Relaxed structures: amorphous SiO2/HfO2 with an oxide layer of 75% P and 25% Mg

Each slab has the added oxide between SiO2 below and HfO2 above. Learned potentials melted, quenched and relaxed it. DFT then relaxed only its middle, for up to 12 steps.

A slab (Hf24Mg2O113P6Si24), relaxed in r2SCAN:
169
Lattice="10.5 0 0 0 10.5 0 0 0 30" pbc="T T F"
O 9.98 6.447 5.286
O 8.835 9.25 5.306
O 1.002 4.284 5.632
O 8.344 1.584 5.713
Si 9.176 7.733 5.924
O 3.7 4.014 6.049
O 8.813 4.104 6.027
O 4.013 0.08 6.087
Si 10.143 5.045 6.126
O 7.734 7.048 6.116
O 5.351 8.254 6.08
Si 8.335 0.041 6.235
O 2.123 1.965 6.152
O 6.27 3.27 6.298
Si 7.845 2.907 6.548
Si 2.203 3.553 6.457
O 1.362 9.98 6.511
O 6.756 10.362 6.574
Si 2.582 0.539 6.74
O 5.545 5.747 6.667
Si 5.262 9.753 6.703
Si 6.294 7.138 6.797
Si 5.084 4.227 6.865
O 10.095 8.07 7.221
O 9.394 0.018 7.49
Si 0.196 9.522 7.576
O 10.331 5.324 7.728
O 1.98 3.914 8.045
O 7.871 2.614 8.163
O 2.798 0.661 8.339
O 6.611 7.559 8.344
O 4.989 9.603 8.29
O 4.756 4.007 8.435
Si 0.583 4.335 8.775
O 10.26 2.956 8.948
O 0.914 9.46 9.025
Si 6.06 8.819 9.226
Si 8.763 2.76 9.497
Si 2.143 10.34 9.609
O 7.113 9.984 9.651
Si 4.298 4.014 9.958
O 0.815 5.053 10.189
O 3.147 2.945 10.345
O 8.434 4.132 10.317
O 8.707 1.385 10.385
O 3.111 9.357 10.443
O 3.848 5.498 10.471
O 1.54 0.911 10.646
O 5.466 8.279 10.605
Si 8.198 10.403 10.741
O 5.602 3.542 10.787
O 9.165 9.063 10.78
Si 2.224 2.152 11.41
O 8.369 6.713 11.434
Si 4.224 8.829 11.495
Si 8.45 5.026 11.689
Si 0.85 4.712 11.789
O 0.322 7.443 11.774
P 9.432 7.852 11.75
O 1.061 3.107 11.949
Si 3.6 5.879 12.054
O 3.781 7.485 12.302
O 7.749 10.483 12.338
Si 5.755 3.774 12.386
O 9.87 4.894 12.428
O 4.745 10.121 12.353
O 7.218 4.45 12.535
O 2.098 5.457 12.48
O 3.083 1.618 12.659
O 4.644 4.886 12.856
O 5.573 2.272 13.036
Si 4.493 1.031 13.163
O 8.952 8.47 13.177
P 8.266 9.809 13.653
O 9.362 0.238 14.255
O 7.201 9.55 14.634
O 4.417 0.629 14.709
O 7.875 5.097 14.935
O 8.534 2.599 15.02
O 10.361 4.263 15.282
P 8.818 4.122 15.454
Si 9.259 1.24 15.604
O 4.937 9.002 16.038
P 4.247 10.339 16.065
O 0.239 1.579 16.189
O 2.677 3.544 16.248
O 2.803 10.418 16.432
O 0.19 8.891 16.47
Mg 6.789 9.822 16.584
O 8.436 0.569 16.81
O 9.261 6.824 16.831
O 5.189 0.677 17.003
O 1.347 6.658 16.965
Hf 0.478 3.477 17.074
O 8.81 4.026 17.051
P 0.089 7.534 17.075
Mg 1.09 10.473 17.25
P 3.264 3.601 17.625
O 3.541 5.072 18.129
O 4.375 2.794 18.292
Hf 8.467 5.66 18.407
O 2.052 3.148 18.514
O 6.677 4.73 18.54
O 10.097 2.417 18.631
O 0.152 4.955 18.614
O 6.955 9.958 18.602
O 0.067 7.616 18.713
O 7.015 7.188 18.778
O 3.589 7.419 18.9
Hf 8.725 0.885 19.011
O 6.987 2.024 18.985
Hf 1.805 6.377 19.044
O 0.049 10.288 18.958
Hf 5.272 0.809 19.076
Hf 5.258 6.141 19.126
O 3.378 10.455 19.243
O 8.655 4.694 20.184
Hf 6.9 3.529 20.259
Hf 10.486 3.54 20.268
Hf 7.057 8.7 20.253
Hf 3.662 8.876 20.334
Hf 3.335 3.428 20.385
Hf 10.284 8.87 20.355
O 5.068 4.724 20.491
O 1.944 4.964 20.466
O 5.42 9.927 20.593
O 8.605 10.05 20.558
O 5.078 2.183 20.75
O 1.707 7.852 20.66
O 8.807 2.241 20.783
O 5.309 7.432 20.76
O 8.789 7.537 20.769
O 1.683 2.331 20.868
O 3.47 3.431 22.436
O 6.974 3.436 22.439
O 10.471 3.432 22.433
O 3.485 8.685 22.444
O 6.98 8.686 22.448
O 10.476 8.682 22.445
O 3.476 0.909 22.634
O 6.976 0.912 22.64
O 10.476 0.908 22.627
O 3.476 6.161 22.631
O 6.976 6.162 22.638
O 10.476 6.161 22.631
Hf 1.725 2.026 22.918
Hf 5.225 2.027 22.924
Hf 8.727 2.027 22.921
Hf 1.727 7.277 22.926
Hf 5.228 7.278 22.93
Hf 8.727 7.281 22.931
Hf 3.472 4.691 24.017
Hf 6.974 4.692 24.022
Hf 10.474 4.69 24.016
Hf 3.477 9.943 24.025
Hf 6.978 9.944 24.029
Hf 10.478 9.945 24.023
O 1.724 0.595 24.449
O 1.723 3.402 24.386
O 5.223 3.401 24.392
O 8.725 3.403 24.39
O 1.725 5.841 24.447
O 1.729 8.652 24.395
O 5.228 8.655 24.4
O 8.728 8.654 24.403
O 5.224 0.594 24.454
O 8.731 0.595 24.451
O 5.222 5.841 24.453
O 8.727 5.842 24.451

A slab (Hf24Mg2O113P6Si24), relaxed in r2SCAN:
169
Lattice="10.5 0 0 0 10.5 0 0 0 30" pbc="T T F"
O 6.786 10.088 5.328
O 9.535 0.22 5.533
O 4.285 0.281 5.521
O 1.712 0.873 5.457
O 4.627 8.132 5.587
O 4.343 5.45 5.835
O 7.779 2.079 5.887
O 3.583 2.873 5.88
O 2.183 6.984 5.903
Si 5.308 9.598 5.939
Si 8.001 0.454 6.066
Si 3.167 1.306 6.089
O 9.868 6.897 6.212
Si 0.483 0.132 6.268
Si 3.774 6.914 6.299
O 8.024 4.979 6.479
O 0.832 9.074 6.541
Si 4.42 4.039 6.663
Si 0.841 7.464 6.691
Si 7.532 3.424 6.811
O 5.934 3.531 6.87
Si 8.569 6.41 7.102
O 7.524 7.674 7.344
O 5.565 9.463 7.536
O 7.997 10.326 7.595
O 0.487 0.898 7.715
O 3.092 1.121 7.694
O 3.866 6.94 7.943
Si 7.041 9.083 8.097
O 8.294 2.97 8.163
O 3.903 4.361 8.177
O 1.005 6.893 8.214
O 9.058 6.115 8.612
Si 1.804 0.98 8.659
Si 3.947 5.738 9.05
Si 10.332 6.804 9.342
O 2.061 10.054 9.413
Si 8.512 2.978 9.741
O 6.942 8.94 9.702
O 1.778 2.089 9.814
O 5.216 6.027 10.03
O 2.706 5.457 10.079
O 10.212 8.243 10.121
O 9.994 3.408 10.27
O 7.479 4.085 10.335
O 8.128 1.54 10.411
O 4.456 9.429 10.469
O 0.059 5.868 10.577
Si 2.904 9.727 10.757
Si 5.972 9.191 10.995
Si 2.188 1.992 11.393
Si 10.326 4.538 11.419
O 2.082 8.473 11.43
O 3.197 3.245 11.641
Si 2.759 4.829 11.589
Si 5.325 6.279 11.65
Si 0.444 8.506 11.556
O 2.909 0.57 11.684
O 6.592 10.461 11.833
Si 7.58 1.268 11.931
O 5.815 7.822 11.883
Si 7.464 4.185 11.957
O 0.102 9.976 12.066
O 1.254 4.649 12.223
O 0.82 1.979 12.293
O 6.466 5.372 12.348
O 3.88 5.806 12.292
O 9.021 4.51 12.397
O 6.972 2.709 12.462
O 10.342 7.446 12.682
O 8.835 1.068 12.941
Si 10.424 0.788 12.978
P 10.39 7.471 14.254
O 4.747 4.049 14.393
O 0.452 0.659 14.502
O 5.658 1.537 14.576
O 9.718 6.09 14.744
O 1.307 7.536 14.666
O 9.507 8.616 14.709
O 2.559 2.882 15.021
O 7.683 4.606 15.096
O 2.689 5.32 15.243
P 3.5 4.081 15.279
O 7.229 10.211 15.292
P 5.95 0.506 15.682
Hf 6.157 3.281 15.718
P 8.499 5.738 15.77
Hf 1.35 1.628 15.935
O 7.745 7.046 15.944
Mg 2.778 7.098 15.873
O 4.862 10.016 16.018
Hf 8.395 9.061 16.405
O 4.204 3.834 16.678
O 6.275 1.51 16.839
O 2.477 0.63 17.076
O 10.395 2.241 17.144
O 9.068 5.256 17.092
O 2.134 8.449 17.077
O 4.319 6.874 17.153
O 8.934 0.299 17.447
O 10.106 8.338 17.434
O 6.528 4.175 17.51
Mg 4.855 8.745 17.49
O 6.917 8.784 17.784
P 1.005 8.315 18.039
P 9.358 1.59 18.113
Hf 4.978 5.292 18.13
O 8.285 2.599 18.415
O 1.155 6.992 18.842
O 2.097 2.587 18.896
Hf 2.709 0.661 19.026
Hf 8.104 4.635 18.962
O 6.56 6.172 18.96
O 1.164 9.574 19.018
O 4.212 9.623 19.184
Hf 7.559 7.885 19.419
O 10.083 1.303 19.485
O 8.966 6.461 19.739
O 4.428 4.312 19.761
O 10.008 4.264 19.776
O 8.944 9.222 19.918
O 4.222 1.403 20.23
Hf 0.905 2.967 20.318
Hf 0.306 6.234 20.492
O 7.079 4.144 20.722
Hf 10.479 9.923 20.731
Hf 5.388 2.993 20.782
Hf 5.228 10.168 20.82
O 1.589 0.996 20.949
O 6.415 8.468 20.898
O 6.587 1.147 20.997
O 1.673 4.743 20.993
O 0.806 8.145 21.154
O 3.491 2.932 22.573
O 8.742 2.928 22.569
O 3.491 6.431 22.571
O 8.74 6.427 22.569
O 3.491 9.929 22.572
O 8.74 9.926 22.57
O 0.962 2.928 22.768
O 6.213 2.927 22.766
O 0.963 6.43 22.766
O 6.212 6.427 22.765
O 0.963 9.93 22.767
O 6.212 9.928 22.765
Hf 2.075 1.179 23.055
Hf 7.325 1.178 23.051
Hf 2.076 4.681 23.055
Hf 7.326 4.678 23.052
Hf 2.077 8.18 23.054
Hf 7.325 8.178 23.052
Hf 4.74 2.928 24.157
Hf 9.988 2.927 24.155
Hf 4.739 6.427 24.155
Hf 9.988 6.427 24.155
Hf 4.739 9.927 24.156
Hf 9.989 9.927 24.156
O 3.442 1.181 24.53
O 8.691 1.18 24.527
O 3.442 4.684 24.531
O 8.691 4.679 24.528
O 3.442 8.181 24.53
O 8.691 8.178 24.527
O 0.633 1.177 24.579
O 5.884 1.177 24.578
O 0.632 4.678 24.577
O 5.884 4.677 24.577
O 0.633 8.178 24.579
O 5.885 8.177 24.575

A slab (Hf24Mg2O113P6Si24), relaxed in r2SCAN:
169
Lattice="10.5 0 0 0 10.5 0 0 0 30" pbc="T T F"
O 10.209 9.089 5.428
O 7.659 10.104 5.418
O 9.969 1.146 5.516
O 5.818 1.536 5.533
O 5.078 9.391 5.493
O 4.571 6.675 5.609
O 2.568 8.235 5.628
O 1.618 2.688 5.778
Si 9.177 10.267 5.949
Si 6.171 0 5.994
O 4.926 4.071 5.98
O 2.42 5.132 6.02
Si 4.148 8.184 6.082
Si 1.2 8.951 6.142
O 7.561 3.459 6.168
O 1.77 10.483 6.154
Si 0.911 1.338 6.285
Si 6.017 2.934 6.372
Si 4.015 5.354 6.397
Si 1.333 4.062 6.613
O 10.188 4.301 6.62
Si 8.727 3.839 7.257
O 0.701 8.116 7.446
O 6.209 0.022 7.624
O 9.097 10.41 7.588
O 4.386 8.223 7.705
O 0.667 1.459 7.884
O 5.759 2.565 7.943
O 4.184 5.686 8.006
O 1.819 3.884 8.135
O 8.077 5.046 8.118
O 8.884 2.545 8.23
Si 9.695 1.157 8.474
Si 5.887 1.155 8.734
Si 4.749 7.035 8.765
O 6.361 6.863 8.976
Si 0.97 7.788 8.981
O 1.411 6.232 9.175
Si 7.324 5.629 9.412
O 2.16 8.819 9.384
O 4.54 0.751 9.528
Si 1.729 4.681 9.521
O 7.031 1.295 9.881
O 9.827 0.709 9.991
O 10.275 8.092 10.027
O 4.117 7.422 10.237
O 6.337 4.639 10.253
O 0.546 3.987 10.398
O 3.066 4.484 10.415
O 8.525 5.967 10.447
Si 2.946 8.46 10.753
Si 4.224 0.703 11.125
O 3.409 2.063 11.443
O 3.478 9.813 11.445
Si 6.996 1.375 11.512
Si 9.827 0.641 11.601
Si 0.172 8.203 11.618
O 1.78 7.823 11.73
Si 3.332 3.64 11.786
Si 6.298 4.316 11.84
O 5.609 0.692 11.976
O 7.025 2.906 12.042
Si 0.409 3.552 11.961
Si 8.856 5.803 12.018
O 8.288 0.637 12.104
O 0.085 1.982 12.106
O 10.486 9.744 12.078
O 4.747 4.286 12.347
O 9.739 7.112 12.393
O 9.707 4.508 12.495
O 7.255 5.497 12.617
O 1.908 3.854 12.655
O 3.582 2.416 14.189
O 7.813 8.003 14.182
Mg 6.546 6.606 14.251
O 4.871 7.519 14.692
O 0.363 2.644 14.925
Mg 2.043 3.523 14.904
O 9.838 9.257 15.074
O 8.411 2.152 15.212
O 5.916 2.834 15.17
P 8.418 8.752 15.344
P 4.453 2.449 15.417
O 1.649 5.324 15.528
O 6.748 5.341 15.733
O 7.486 9.959 15.701
P 9.791 2.305 15.913
O 4.751 1.065 16.125
P 4.518 7.763 16.129
O 2.066 0.228 16.151
Hf 6.922 1.299 16.229
O 3.64 3.358 16.392
O 3.426 6.723 16.555
O 8.522 7.808 16.569
O 4.241 9.118 16.631
O 9.991 0.996 16.694
P 1.904 6.263 16.659
O 1.028 7.478 16.723
Hf 0.565 9.708 16.718
O 9.605 3.449 16.955
O 5.751 7.231 17.003
P 6.324 5.754 17.093
Hf 3.385 0.336 17.722
O 5.271 4.947 17.858
O 7.184 2.064 18.049
O 1.982 5.457 18.033
O 7.441 5.861 18.183
O 1.988 9.444 18.298
O 2.149 2.096 18.356
O 4.598 1.991 18.547
O 7.066 9.14 18.496
O 9.948 9.343 18.537
Hf 3.542 3.655 18.579
Hf 8.518 7.887 18.603
Hf 8.819 3.187 18.803
O 4.398 10.131 19.346
O 9.69 1.617 19.428
O 10.268 4.134 19.74
O 10.176 7.104 19.651
O 4.913 7.17 19.825
Hf 6.055 2.074 19.919
Hf 0.962 8.978 19.894
Hf 0.978 2.154 19.973
Hf 1.013 5.702 19.956
Hf 6.032 5.659 19.987
Hf 5.82 9.029 19.983
O 4.855 3.946 20.12
O 7.414 3.689 20.273
O 2.232 3.894 20.327
O 7.453 7.288 20.421
O 1.712 0.34 20.497
O 6.94 0.394 20.508
O 2.099 7.373 20.461
O 0.877 2.101 22.076
O 6.128 2.103 22.081
O 0.882 5.604 22.079
O 6.131 5.601 22.08
O 0.88 9.105 22.079
O 6.131 9.104 22.081
O 3.406 2.103 22.279
O 8.656 2.102 22.276
O 3.409 5.601 22.277
O 8.659 5.602 22.274
O 3.409 9.103 22.277
O 8.657 9.102 22.283
Hf 2.295 0.351 22.562
Hf 7.545 0.352 22.566
Hf 2.295 3.852 22.563
Hf 7.545 3.852 22.563
Hf 2.297 7.352 22.563
Hf 7.546 7.351 22.565
Hf 4.88 2.102 23.668
Hf 10.132 2.101 23.664
Hf 4.883 5.6 23.667
Hf 10.132 5.601 23.664
Hf 4.883 9.102 23.666
Hf 10.135 9.101 23.668
O 0.93 0.353 24.036
O 6.179 0.353 24.038
O 0.927 3.851 24.034
O 6.178 3.851 24.037
O 0.929 7.353 24.035
O 6.179 7.35 24.037
O 3.737 0.352 24.09
O 8.989 0.354 24.092
O 3.736 3.852 24.092
O 8.987 3.852 24.087
O 8.988 7.349 24.091
O 3.739 7.353 24.089

A slab (Hf24Mg2O113P6Si24), relaxed in r2SCAN:
169
Lattice="10.5 0 0 0 10.5 0 0 0 30" pbc="T T F"
O 7.376 3.233 5.068
O 6.539 0.26 5.476
Si 7.037 1.801 5.853
O 9.09 5.178 5.968
O 6.461 5.6 6.022
Si 7.638 4.477 6.109
O 8.537 1.467 6.381
O 10.352 9.984 6.437
O 4.227 7.091 6.482
O 6.605 8.215 6.54
O 5.668 2.308 6.593
O 0.634 2.072 6.661
O 10.481 7.232 6.696
Si 6.073 9.755 6.692
O 4.453 9.65 6.829
Si 5.798 6.813 6.851
Si 9.944 0.983 6.967
O 2.06 8.692 6.963
O 3.15 3.108 7.058
O 0.946 4.693 7.07
Si 10.15 5.696 7.093
Si 0.469 8.68 7.213
Si 3.575 8.362 7.299
Si 1.544 3.213 7.399
O 7.687 3.846 7.607
Si 4.573 2.698 7.719
O 6.627 10.364 8.108
O 5.784 6.479 8.458
O 9.738 0.863 8.568
O 5.279 3.87 8.633
O 9.519 5.755 8.587
O 4.537 1.378 8.675
O 0.088 8.867 8.795
O 3.736 7.984 8.888
O 1.504 2.949 8.987
Si 6.876 3.673 8.991
Si 5.978 0.838 9.24
O 7.058 2.081 9.399
Si 10.454 10.307 9.555
Si 4.747 6.957 9.702
O 1.465 0.362 9.803
O 7.639 4.592 10.119
Si 9.041 5.491 10.08
Si 1.892 1.887 10.173
O 3.792 5.763 10.344
O 5.66 0.099 10.601
O 3.355 1.968 10.787
O 10.071 4.49 10.816
O 8.859 6.852 10.926
O 5.544 7.579 10.942
O 9.506 10.354 10.891
O 5.649 3.244 11.24
O 0.976 2.267 11.431
O 9.061 2.362 11.91
Si 4.316 2.703 11.856
Si 10.404 3.327 11.874
Si 3.368 5.552 11.917
Mg 7.318 3.314 11.963
Si 8.903 0.732 12.107
O 1.766 5.912 12.096
Si 5.769 0.186 12.2
O 7.324 0.712 12.424
O 3.496 3.986 12.447
Si 8.585 7.119 12.524
Si 5.535 7.571 12.734
O 4.258 6.527 12.825
O 7.053 6.868 12.815
O 5.459 9.253 12.773
O 4.826 1.401 12.87
O 8.838 8.67 13.091
O 0.352 3.99 13.25
Si 0.709 5.585 13.28
O 9.753 6.297 13.267
O 9.768 0.37 13.45
O 7.685 4.061 13.628
O 0.799 8.829 13.817
P 9.964 9.378 13.922
O 1.485 5.903 14.647
O 5.532 7.632 14.572
P 7.813 3.675 15.066
Mg 5.104 1.109 15.421
O 6.91 2.439 15.449
O 9.357 9.458 15.425
O 9.254 3.321 15.471
O 6.029 9.931 15.541
O 3.21 0.484 15.653
P 5.687 8.487 15.816
O 7.305 4.731 16.073
P 1.461 5.93 16.192
O 1.004 10.08 16.407
O 1.413 2.022 16.526
P 2.139 0.698 16.648
O 2.893 6.21 16.591
O 0.929 4.577 16.687
O 0.464 6.985 16.666
O 6.864 7.83 16.652
O 4.436 8.367 16.721
P 9.973 10.066 16.744
O 9.502 0.965 17.055
O 4.901 2.177 17.086
Hf 10.279 3.008 17.196
Hf 6.55 3.277 17.438
O 9.635 9.149 17.913
O 2.551 0.564 18.145
O 5.846 5.019 18.144
Hf 3.481 7.436 18.239
O 8.449 3.288 18.294
Hf 7.106 6.74 18.259
O 1.807 8.552 18.36
O 9.023 6.003 18.551
O 5.415 10.331 18.667
Hf 0.271 7.153 18.768
Hf 4.385 1.493 18.933
O 1.951 6.068 18.875
O 5.375 7.284 19.078
O 0.334 3.477 19.174
O 5.999 2.702 19.422
O 3.487 3.319 19.52
O 7.614 8.241 19.602
Hf 9.041 4.482 19.907
Hf 1.95 4.474 20.04
Hf 1.955 9.76 20.004
Hf 5.273 4.49 20.051
O 3.619 8.575 20.07
Hf 5.698 9.108 20.087
Hf 9.015 9.726 20.09
O 0.115 8.404 20.291
O 0.164 0.431 20.442
O 7.187 5.341 20.424
O 0.119 5.628 20.537
O 7.276 0.142 20.571
O 3.487 0.607 20.558
O 3.693 5.603 20.591
O 1.934 4.407 22.158
O 5.428 4.408 22.157
O 8.931 4.412 22.152
O 1.928 9.659 22.154
O 5.437 9.66 22.153
O 8.927 9.661 22.155
O 5.433 1.683 22.348
O 8.931 1.688 22.339
O 1.933 6.933 22.35
O 5.431 6.935 22.346
O 8.93 6.936 22.347
O 1.93 1.683 22.355
Hf 0.178 0.571 22.638
Hf 3.68 0.571 22.637
Hf 7.183 0.568 22.637
Hf 0.18 5.822 22.637
Hf 3.681 5.818 22.642
Hf 7.18 5.82 22.637
Hf 1.931 3.156 23.742
Hf 5.433 3.153 23.739
Hf 8.93 3.155 23.734
Hf 1.931 8.405 23.738
Hf 5.432 8.405 23.737
Hf 8.93 8.405 23.739
O 0.179 4.448 24.109
O 3.68 4.446 24.116
O 7.179 4.445 24.108
O 0.175 9.698 24.11
O 3.681 9.698 24.106
O 7.18 9.697 24.113
O 0.176 2.007 24.165
O 3.682 2.005 24.165
O 7.185 2.004 24.162
O 0.18 7.256 24.163
O 3.682 7.257 24.165
O 7.179 7.254 24.164

A slab (Hf24Mg2O113P6Si24), relaxed in r2SCAN:
169
Lattice="10.5 0 0 0 10.5 0 0 0 30" pbc="T T F"
O 6.931 1.698 5.294
O 6.355 4.455 5.524
O 7.755 9.486 5.518
O 8.863 3.273 5.643
O 6.727 7.056 5.793
Si 7.271 3.165 5.938
O 9.401 7.14 5.881
Si 6.895 0.259 6.096
O 0.881 2.665 6.131
O 5.298 10.439 6.098
O 4.234 6.1 6.208
Si 8.002 7.991 6.18
Si 5.842 5.8 6.339
O 1.516 6.285 6.347
O 3.029 1.208 6.716
O 3.01 3.944 6.738
Si 10.006 3.238 6.78
Si 2.876 5.554 6.932
Si 10.464 6.344 6.887
Si 2.219 2.569 7.05
O 10.113 4.796 7.226
Si 4.367 0.51 7.301
O 7.133 3.147 7.551
O 7.339 0.576 7.654
O 8.03 8.326 7.764
O 6.109 5.636 7.926
O 9.803 2.257 8.099
O 5.075 1.674 8.204
O 10.271 7.116 8.311
O 4.183 9.731 8.263
Si 6.678 1.872 8.421
O 2.779 5.827 8.531
O 1.797 2.549 8.63
Si 8.895 7.682 8.969
O 5.971 7.854 9.028
Si 0.432 1.93 9.281
Si 6.479 6.36 9.285
Si 4.806 8.839 9.476
O 0.85 0.392 9.592
O 8.073 6.425 9.574
Si 2.341 7.03 9.672
O 1.453 8.442 9.698
O 7.052 2.019 9.954
O 9.065 8.832 10.039
O 3.749 7.752 10.089
O 5.814 5.595 10.501
O 5.594 9.814 10.511
O 10.469 2.465 10.737
O 1.452 6.171 10.707
Si 1.257 9.742 10.657
Si 6.809 2.335 11.52
Si 9.236 8.749 11.641
O 2.627 9.959 11.556
O 10.009 4.748 11.732
O 5.564 3.343 11.752
O 0.052 9.714 11.818
Si 5.392 4.945 11.89
Si 0.367 6.067 11.924
Si 9.78 3.193 12.023
Si 6.27 9.902 11.989
O 8.179 2.969 12.05
O 3.873 5.438 12.137
O 9.792 7.286 12.076
O 7.737 9.141 12.207
O 6.548 0.957 12.305
Si 3.39 9.386 12.91
O 5.033 9.413 12.921
O 6.419 5.494 13.039
O 3.027 7.804 13.033
O 1.357 5.888 13.192
Si 2.94 6.209 13.225
O 10.258 2.665 13.498
O 2.896 10.382 14.123
O 8.618 4.969 14.297
Mg 1.342 1.656 14.393
O 2.943 2.88 14.388
P 7.086 5.007 14.39
O 6.787 3.511 14.61
O 3.476 5.442 14.589
Hf 8.782 2.962 15.208
P 2.899 4.119 15.25
O 9.974 1.087 15.528
O 6.535 5.88 15.484
O 3.747 8.274 15.527
O 1.442 4.367 15.595
Hf 3.575 10.244 16.07
O 1.617 7.041 16.207
O 1.701 0.741 16.332
O 5.698 10.227 16.255
O 7.193 1.85 16.396
O 3.792 4.045 16.505
O 9.606 3.95 16.599
P 2.949 7.654 16.721
P 0.194 0.482 16.776
Mg 5.287 5.562 16.886
P 6.065 1.024 16.998
O 4.58 1.613 17.085
Hf 0.539 5.409 17.133
O 10.437 9.514 17.093
O 3.807 6.657 17.452
O 2.758 9.015 17.506
O 10.317 1.334 17.979
O 1.584 4.163 18.258
O 6.521 0.863 18.469
Hf 3.64 3.191 18.488
O 5.551 4.348 18.457
O 9.529 6.096 18.494
O 1.41 6.815 18.645
Hf 10.377 8.142 18.821
O 8.312 8.438 18.775
O 6.144 6.991 18.852
O 2.257 1.83 19.096
Hf 0.311 2.845 19.28
O 8.89 3.525 19.304
Hf 6.942 3.048 19.406
P 7.113 7.967 19.561
O 4.872 2.296 19.839
O 0.707 9.459 19.915
O 3.508 4.592 20.017
O 6.343 9.141 20.108
Hf 5.233 5.686 20.263
Hf 5.591 0.459 20.417
Hf 9.092 5.397 20.388
Hf 1.925 5.918 20.358
Hf 1.868 0.36 20.451
O 0.419 4.489 20.586
O 7.011 4.648 20.607
O 3.748 10.382 20.566
O 0.058 7.028 20.795
O 7.574 7.126 20.791
O 0.395 1.756 20.896
O 7.146 1.785 20.899
O 3.716 6.949 20.858
O 1.988 0.624 22.515
O 5.49 0.625 22.515
O 8.986 0.618 22.512
O 1.982 5.873 22.513
O 5.489 5.875 22.51
O 8.991 5.868 22.511
O 1.989 3.149 22.704
O 8.988 3.144 22.707
O 5.488 3.151 22.701
O 1.988 8.399 22.704
O 5.488 8.401 22.702
O 8.989 8.395 22.704
Hf 0.238 2.03 22.996
Hf 3.738 2.034 22.996
Hf 7.237 2.031 22.997
Hf 0.237 7.279 22.997
Hf 3.736 7.285 22.994
Hf 7.237 7.282 22.992
Hf 1.987 4.617 24.095
Hf 5.488 4.618 24.092
Hf 8.988 4.616 24.096
Hf 1.988 9.866 24.097
Hf 5.489 9.867 24.095
Hf 8.988 9.864 24.095
O 0.236 0.656 24.467
O 3.738 0.658 24.467
O 7.238 0.658 24.471
O 0.239 3.465 24.522
O 3.739 3.468 24.521
O 7.235 3.468 24.522
O 0.235 5.906 24.472
O 3.736 5.909 24.463
O 7.237 5.909 24.463
O 0.238 8.715 24.523
O 3.739 8.716 24.523
O 7.237 8.716 24.519
